Relaxed structures: amorphous Hf54Y35Al11 oxide

A learned potential made each cell by melting and quenching, and DFT then relaxed it at 0 K.

A cell of the glass, with its volume free (Al4Hf19O62Y12), relaxed in r2SCAN+rVV10:
97
Lattice="10.5916 0 0 0 10.5916 0 0 0 10.5916" pbc="T T T"
Hf 4.911 2.539 0.036
O 2.627 5.82 0.089
O 4.224 8.097 0.138
O 0.944 3.866 0.161
Hf 4.668 6.212 0.273
O 10.068 7.265 0.403
O 0.947 1.053 0.464
O 7.721 0.136 0.808
Hf 8.187 6.306 0.842
Hf 9.068 9.241 0.763
Al 10.506 2.45 0.864
Y 5.732 9.506 0.931
O 5.372 1.036 1.249
Hf 2.056 10.002 1.221
O 6.394 3.336 1.32
O 3.485 2.751 1.511
O 6.288 6.263 1.499
Hf 2.236 4.348 1.643
O 1.855 7.985 1.584
O 9.08 4.93 1.95
O 10.552 9.78 2.048
O 9.328 1.819 2.148
O 3.957 5.519 2.145
Hf 7.278 1.754 2.193
O 3.862 9.724 2.238
O 8.495 7.89 2.427
O 0.788 3.058 2.562
O 1.203 5.732 2.704
O 2.059 0.604 2.959
Hf 4.086 1.132 3.051
Y 5.843 4.671 3.16
Y 3.633 7.565 3.17
Y 0.258 7.817 3.238
O 6.168 0.529 3.424
Hf 0.046 0.815 3.428
Hf 10.332 4.58 3.46
O 5.778 8.367 3.557
O 7.123 3.009 3.822
Al 7.412 7.702 3.82
O 4.255 3.023 4.046
O 7.308 5.986 4.262
O 8.794 0.743 4.531
O 9.951 6.317 4.716
O 2.123 7.874 4.662
O 0.139 9.557 4.652
O 4.416 5.928 4.838
O 4.07 0.095 4.884
O 9.388 3.603 4.992
O 1.33 4.368 5.031
O 7.873 8.857 5.105
Hf 6.013 9.904 5.083
O 0.789 1.354 5.214
Hf 3.313 4.167 5.418
Hf 7.828 2.236 5.528
Y 2.188 9.935 5.76
Hf 8.403 5.427 5.9
O 6.334 1.061 6.17
Hf 9.432 10.129 6.159
Hf 0.438 2.969 6.308
O 2.647 2.67 6.551
Y 0.88 6.632 6.556
O 5.396 8.591 6.563
Hf 4.41 6.822 6.712
O 7.503 3.8 6.838
O 2.751 5.57 6.925
O 9.283 1.665 6.97
O 4.821 4.171 7.018
O 10.018 4.972 7.062
O 7.031 6.281 7.109
Y 4.589 1.812 7.306
O 2.887 8.097 7.278
O 9.955 8.128 7.28
O 0.607 10.349 7.434
O 7.983 10.024 7.542
O 3.266 0.113 7.665
O 0.847 3.112 8.265
Hf 6.323 4.646 8.319
Y 7.069 8.25 8.251
Al 0.154 9.046 8.559
O 5.066 6.627 8.662
Y 2.604 4.485 8.811
O 6.248 2.445 8.944
O 0.897 6.14 8.941
Hf 3.75 9.17 8.903
Y 8.122 1.09 9.017
Y 1.685 1.166 9.006
O 3.457 2.452 9.191
Y 9.953 4.516 9.224
O 5.657 9.749 9.201
O 1.539 8.711 9.646
O 9.665 9.932 9.618
O 7.844 5.337 9.656
O 4.867 4.48 9.877
O 9.305 2.546 10.107
O 3.232 10.57 10.287
Al 1.258 7.101 10.505
O 7.505 8.133 10.505

A cell of the glass, with its volume free (Al4Hf19O62Y12), relaxed in r2SCAN+rVV10:
97
Lattice="10.7353 0 0 0 10.7353 0 0 0 10.7353" pbc="T T T"
O 8.729 1.304 0.353
Hf 2.821 0.433 0.622
Hf 7.827 3.165 0.552
Hf 0.889 5.843 0.612
O 9.389 6.208 0.7
O 3.013 9.1 0.653
O 1.129 1.725 0.761
Y 6.711 10.542 0.755
Al 4.792 2.577 0.86
O 0.611 7.955 1.009
O 5.04 7.1 1.199
Hf 3.864 5.45 1.361
Y 10.273 0.179 1.594
O 8.62 9.467 1.644
O 4.538 0.82 1.698
O 6.135 3.12 1.908
O 3.602 3.477 2.083
O 8.378 4.014 2.188
O 1.629 10.391 2.208
O 0.246 4.85 2.299
Al 9.29 5.427 2.298
O 2.231 6.289 2.368
Hf 2.093 8.43 2.421
O 6.141 9.112 2.407
Y 1.389 3.001 2.756
Al 5.412 7.501 2.939
O 10.403 1.663 3.131
O 4.805 5.673 3.256
O 3.892 8.477 3.577
Hf 5.412 3.693 3.729
O 9.333 6.485 3.702
Y 5.12 10.632 3.703
Y 8.042 8.854 3.78
O 2.105 1.582 4.167
O 1.294 8.272 4.206
Y 0.872 6.071 4.34
O 6.566 7.199 4.272
O 7.174 0.014 4.409
O 9.95 9.855 4.52
O 5.277 1.888 4.684
Hf 0.204 0.84 4.839
O 6.869 4.167 4.938
O 0.635 3.995 4.964
O 3.828 3.878 5.167
O 3.78 10.646 5.402
Hf 3.059 8.782 5.496
Y 8.215 5.925 5.618
Hf 3.374 1.937 5.673
Y 4.755 5.989 5.71
O 2.642 6.692 5.744
O 9.513 1.978 5.799
Y 7.295 1.581 5.898
O 1.368 9.999 6.048
O 8.341 8.244 6.092
O 10.653 6.706 6.245
O 4.766 8.161 6.347
Hf 10.32 8.702 6.254
O 1.286 1.716 6.495
Hf 0.022 3.358 6.698
O 6.521 5.961 7.05
O 6.071 0.044 7.213
O 9.272 4.583 7.373
O 9.842 10.49 7.418
Y 6.653 8.541 7.568
O 3.48 1.716 7.745
Y 1.86 6.36 7.75
Hf 1.1 0.204 7.883
O 1.543 4.089 7.887
O 3.896 5.348 8.01
O 0.739 8.663 7.995
O 7.612 1.717 8.246
O 5.357 3.236 8.252
Hf 5.46 1.206 8.698
O 3.046 8.087 8.731
O 0.073 1.804 8.848
Hf 5.843 5.211 8.774
O 8.441 7.165 8.793
Hf 3.306 3.544 8.878
Hf 8.965 0.589 9.076
Hf 9.214 5.429 9.191
O 5.83 7.205 9.251
O 0.318 6.517 9.472
O 2.167 10.548 9.518
O 7.735 9.809 9.593
O 7.438 4.629 9.901
Hf 1.416 8.617 9.897
O 5.085 10.07 9.942
O 10.473 9.928 10.148
Al 0.524 2.831 10.247
Hf 4.404 8.138 10.188
O 3.667 1.995 10.274
O 9.82 3.79 10.429
O 1.773 4.107 10.509
O 4.636 4.392 10.496
O 6.219 1.843 10.573
Y 9.069 8.248 10.611
O 2.76 6.562 10.672

A cell of the glass, with its volume free (Al4Hf19O62Y12), relaxed in r2SCAN+rVV10:
97
Lattice="10.6555 0 0 0 10.6555 0 0 0 10.6555" pbc="T T T"
O 5.255 6.655 0.218
O 9.018 0.337 0.359
O 4.449 9.199 0.364
O 10.377 3.944 0.536
Hf 4.021 0.539 0.625
Hf 9.277 2.263 0.788
O 5.202 4.299 0.813
O 7.919 5.91 0.917
O 5.867 1.081 1.111
O 0.625 1.374 1.073
Hf 2.737 8.265 1.096
Hf 1.847 2.976 1.171
O 8.972 8.211 1.403
Y 7.411 10.024 1.402
O 7.446 3.12 1.477
Al 5 5.835 1.878
O 3.492 2.128 2.04
Y 0.073 9.797 1.974
O 1.172 7.883 2.26
O 3.16 10.044 2.279
Hf 5.581 2.836 2.448
O 3.778 7.063 2.421
O 1.281 4.398 2.495
Hf 8.007 7.013 2.823
O 9.453 2.251 2.851
O 4.377 4.494 3.009
O 6.237 6.184 3.091
O 6.61 8.914 3.148
O 8.929 10.332 3.211
Hf 10.224 3.988 3.52
Y 2.004 6.169 3.53
O 9.207 5.67 3.563
O 5.186 1.397 3.957
Y 2.861 1.165 4.089
O 6.548 3.581 4.09
Y 4.423 8.717 4.11
O 0.865 10.562 4.07
O 1.008 2.514 4.194
Hf 9.948 1.152 4.598
Hf 7.761 9.607 4.749
Hf 5.216 5.096 4.773
O 8.275 7.664 4.834
O 2.373 7.809 4.945
O 3.202 5.085 5.129
O 0.601 5.165 5.051
O 7.916 1.009 5.244
O 9.547 3.236 5.369
Hf 6.285 2.145 5.516
O 4.974 7.052 5.462
O 3.472 10.148 5.497
O 9.578 9.788 5.852
O 2.843 2.371 5.971
Hf 1.205 3.456 6.046
O 6.132 9.296 5.978
Y 1.294 9.402 6.019
Y 9.466 6.095 6.068
O 5.181 3.759 6.339
O 7.153 5.628 6.332
O 0.166 1.538 6.564
Y 2.911 6.481 6.674
O 5.324 1.139 7.032
Hf 6.381 7.448 6.953
O 0.629 7.162 7.104
O 7.363 3.003 7.222
Hf 9.297 2.528 7.511
Hf 4.214 10.048 7.47
O 10.132 4.441 7.551
Al 6.32 4.54 7.567
Al 9.112 9.665 7.571
O 2.71 8.547 7.715
O 2.173 4.405 7.845
O 5.008 5.952 7.829
O 8.269 8.091 7.827
O 2.55 0.466 7.873
Y 3.659 2.432 7.952
O 8.491 0.582 8.054
O 0.049 9.564 8.304
O 5.3 8.484 8.352
Y 6.673 1.415 8.918
Hf 1.133 7.964 8.935
O 5.568 3.597 9.026
O 7.473 5.692 9.021
O 0.038 2.534 9.097
O 4.782 0.417 9.313
Y 0.986 0.628 9.416
Hf 0.469 4.543 9.379
O 8.188 2.89 9.704
Y 3.998 5.289 9.687
O 10.4 6.558 9.669
O 2.601 7.048 10.049
Hf 8.471 7.162 10.104
Al 5.47 8.206 10.062
O 2.768 1.791 10.223
O 7.121 8.677 10.32
O 2.203 4.354 10.439
Hf 7.029 4.357 10.557
O 1.376 9.384 10.604

A cell of the glass, with its volume free (Al3Hf19O62Y13), relaxed in r2SCAN+rVV10:
97
Lattice="10.8077 0 0 0 10.8077 0 0 0 10.8077" pbc="T T T"
O 4.757 3.827 0.001
O 5.446 7.898 0.078
Hf 10.624 1.642 0.395
O 6.567 10.092 0.648
O 3.197 9.677 0.823
O 1.434 0.543 0.921
O 8.713 2.901 0.95
Hf 2.159 7.814 1.053
Hf 7.486 1.163 1.161
Y 7.593 7.68 1.199
O 6.208 5.768 1.343
O 0.584 3.237 1.424
Al 4.74 3.25 1.628
Hf 4.985 9.175 1.632
Hf 7.721 4.54 1.734
O 9.04 6.152 1.947
O 4.078 1.677 2.017
O 9.663 0.937 2.224
O 6.408 2.892 2.215
O 3.769 7.568 2.318
O 9.049 8.888 2.328
Hf 2.616 0.3 2.519
O 1.082 7.003 2.527
O 3.891 4.421 2.584
O 6.301 8.225 2.948
O 7.126 0.356 3.06
Hf 10.08 7.39 3.182
O 4.538 10.251 3.327
Y 10.764 2.683 3.453
Y 5.228 6.09 3.453
O 1.848 9.532 3.538
Hf 8.94 10.501 3.629
O 7.219 5.071 3.692
O 1.678 1.381 3.864
Al 2.96 4.086 4.028
Y 5.472 1.623 4.102
O 1.248 4.199 4.253
O 10.173 9.048 4.65
Y 2.484 7.616 4.655
Hf 5.836 9.204 4.7
O 9.53 6.528 4.833
O 9.886 0.979 4.919
O 9.342 3.856 4.863
O 3.48 5.527 4.916
O 4.009 3.015 5.008
O 4.652 7.696 5.085
O 7.727 9.874 5.318
Y 1.088 10.62 5.4
O 7.113 1.8 5.595
Hf 7.95 5.337 5.588
O 7.166 7.431 5.639
O 5.128 0.099 5.73
O 5.941 5.175 6.104
Hf 8.981 2.373 6.24
Y 0.389 4.805 6.172
O 1.277 6.726 6.24
Hf 9.049 8.358 6.26
O 2.582 9.144 6.294
Hf 4.025 4.296 6.649
Hf 6.88 0.248 6.949
O 2.321 0.913 6.887
O 0.042 2.565 6.906
Hf 5.546 7.003 6.952
O 2.156 3.946 7.219
O 8.99 6.527 7.166
O 5.478 9.013 7.248
O 8.381 4.057 7.325
O 10.646 8.927 7.454
Hf 3.712 10.368 7.511
O 8.063 9.485 7.826
O 8.372 1.291 7.855
O 3.989 6.099 7.881
O 5.012 3.156 7.956
Y 1.601 7.611 8.172
Hf 1.472 2.163 8.281
O 5.542 0.377 8.477
O 6.575 6.822 8.679
O 2.986 9.16 8.952
Hf 8.804 6.296 9.114
O 3.171 0.77 9.317
O 10.804 6.05 9.252
Y 6.428 9.11 9.34
Y 9.843 9.806 9.298
O 0.635 0.518 9.381
Y 8.283 2.908 9.391
Hf 4.601 2.194 9.563
O 10.609 2.991 9.616
O 2.546 3.175 9.688
Y 4.89 5.897 10.13
O 8.556 8.06 10.074
Al 2.079 10.346 10.198
O 7.986 4.963 10.33
O 6.474 1.936 10.406
O 8.913 0.646 10.519
O 0.932 8.838 10.497
Y 1.17 4.565 10.569
O 2.646 6.363 10.621

A cell of the glass, with its volume free (Al4Hf19O62Y12), relaxed in r2SCAN+rVV10:
97
Lattice="10.7373 0 0 0 10.7373 0 0 0 10.7373" pbc="T T T"
O 1.921 4.903 0.101
Hf 7.529 7.887 0.414
Hf 0.246 6.016 0.74
Hf 8.858 0.341 0.769
O 9.938 4.238 0.761
O 5.97 6.718 0.783
O 7.095 9.803 0.83
O 4.306 10.139 0.974
Al 2.785 0.222 1.095
O 9.046 6.8 1.093
O 3.311 7.018 1.235
Hf 4.396 5.263 1.324
O 1.583 9.645 1.29
O 10.554 1.453 1.363
O 8.099 2.132 1.38
O 5.615 1.553 1.711
O 6.133 4.213 1.896
O 9.545 9.692 2.14
O 2.376 1.243 2.433
Hf 9.561 2.93 2.519
O 3.745 3.764 2.511
Y 7.553 5.697 2.5
O 1.016 6.515 2.518
Hf 5.716 10.403 2.465
O 7.137 7.834 2.84
O 0.785 3.734 2.905
Hf 2.76 7.655 3.072
Y 0.507 0.149 3.151
Hf 5.57 2.771 3.315
O 4.542 8.88 3.291
O 9.195 4.734 3.512
O 7.418 10.462 3.576
Hf 2.396 2.813 3.694
O 4.226 6.348 3.662
Hf 8.701 8.755 3.75
O 4.759 0.858 3.944
O 9.825 1.671 3.969
O 1.941 9.344 4.027
O 7.294 2.861 4.336
Hf 0.316 5.402 4.302
O 6.817 5.756 4.53
O 10.016 7.288 4.514
Hf 5.744 7.682 4.678
O 1.735 1.335 4.929
O 4.373 3.274 4.967
O 1.905 6.884 4.974
O 10.025 9.86 5
Hf 3.407 10.547 5.112
O 1.805 4.173 5.181
Y 8.226 0.872 5.319
O 7.461 8.486 5.401
Hf 8.049 4.561 5.631
Y 3.63 5.301 5.584
Hf 0.715 8.524 5.611
O 4.691 9.149 5.777
O 10.107 4.58 5.903
O 5.087 6.715 6.401
O 6.376 0.96 6.554
O 3.671 1.123 6.624
Y 0.696 2.732 6.626
O 2.197 9.5 6.615
O 9.349 2.012 6.81
Hf 5.131 2.543 6.841
O 6.766 3.728 6.926
O 7.944 5.991 7.037
Y 8.425 8.037 7.294
O 10.604 7.877 7.364
O 4.286 4.31 7.544
Y 3.698 8.09 7.477
O 8.297 10.257 7.559
O 0.767 0.838 7.928
O 2.053 6.282 7.886
Hf 6.439 0.117 8.345
Y 6.241 5.536 8.324
Hf 9.611 0.866 8.436
Y 2.829 0.421 8.491
O 1.891 3.314 8.515
Al 0.482 6.738 8.543
O 4.931 9.591 8.654
O 5.276 1.749 8.812
Hf 3.033 4.887 9.046
O 4.342 6.644 9.115
O 10.251 5.469 9.241
O 7.329 7.767 9.208
O 9.897 2.614 9.445
O 2.426 9.184 9.46
O 7.758 0.92 9.726
Al 9.209 4.191 9.816
O 7.493 4.353 9.793
O 10.163 10.234 10.083
O 0.528 7.551 10.174
O 4.573 4.253 10.364
Al 0.92 9.251 10.436
O 2.481 1.214 10.455
Y 4.28 8.341 10.528
Y 1.048 2.786 10.616
Y 6.316 2.684 10.676

A cell of the glass, with its volume free (Al4Hf19O62Y12), relaxed in r2SCAN+rVV10:
97
Lattice="10.7153 0 0 0 10.7153 0 0 0 10.7153" pbc="T T T"
Hf 10.046 4.852 0.21
Hf 6.982 7.142 0.231
O 1.271 5.446 0.267
O 3.094 7.739 0.314
Hf 9.39 1.669 0.667
Hf 6.306 4.181 0.809
O 0.401 0.668 0.929
O 7.477 2.527 1.065
O 8.5 8.327 1.226
O 3.152 10.275 1.168
O 2.581 2.153 1.417
O 5.765 8.52 1.374
O 0.635 8.349 1.548
Hf 7.205 10.003 1.511
O 9.996 3.395 1.555
O 3.456 5.416 1.811
O 10.034 6.15 1.807
Al 2.306 8.885 1.808
O 6.531 5.951 1.874
Hf 1.41 6.266 2.197
O 5.354 3.44 2.421
Al 2.436 0.765 2.566
O 8.675 0.877 2.587
O 6.088 0.296 2.824
O 2.879 7.615 2.918
Y 3.214 3.549 2.986
Y 5.039 7.047 3.027
Hf 9.635 7.839 3.037
Hf 6.76 2.206 3.079
O 1.244 4.64 3.309
O 1.91 9.949 3.289
O 7.906 9.139 3.382
O 1.335 1.838 3.738
Y 10.178 2.991 3.724
O 8.054 3.576 3.653
O 3.75 1.345 3.753
O 0.746 7.272 4.014
Al 8.706 10.647 4.115
O 8.798 6.695 4.368
O 4.417 8.629 4.553
O 9.987 9.51 4.643
Hf 2.378 8.68 4.775
O 6.062 6.499 4.932
Y 5.219 10.604 4.858
O 6.212 2.045 5.052
O 9.348 1.303 5.185
Y 7.796 4.978 5.233
O 3.032 3.769 5.271
Hf 2.528 1.803 5.376
Y 1.159 5.406 5.427
O 7.441 10.476 5.441
O 10.053 4.19 5.545
Y 7.675 8.215 5.534
O 3.195 10.55 5.82
O 2.78 7.061 6.042
Hf 7.518 1.547 6.537
Hf 10.251 10.444 6.476
O 0.984 1.221 6.671
O 1.283 9.29 6.749
Y 4.905 7.034 6.759
O 0.282 6.76 6.881
O 6.078 8.819 6.897
O 7.957 3.425 7.072
O 7.729 6.321 7.165
O 9.062 8.877 7.238
O 3.419 1.969 7.32
O 1.426 4.15 7.303
O 5.121 4.84 7.288
Y 10.26 3.14 7.587
O 9.068 0.841 7.738
Hf 3.328 3.941 7.711
Hf 2.59 0.079 7.821
O 6.224 0.893 7.946
Hf 1.806 7.604 7.91
Hf 9.455 6.92 8.113
Y 6.883 4.648 8.508
O 3.085 6.117 8.496
O 3.338 8.993 8.492
Y 7.265 9.611 8.575
O 9.706 5.026 8.845
O 1.132 0.14 9.207
O 0.361 7.765 9.257
O 3.695 0.731 9.542
Al 5.411 1.357 9.475
O 8.386 7.85 9.565
O 5.797 8.149 9.571
O 2.926 3.616 9.703
O 5.838 3.029 9.764
O 10.63 2.697 9.918
O 5.355 5.581 10.266
Hf 1.774 1.754 10.385
Hf 4.287 9.321 10.369
Hf 3.284 5.643 10.464
O 5.94 10.674 10.503
O 7.92 5.175 10.604
Y 10.323 9.297 10.583
O 8.531 10.666 10.646
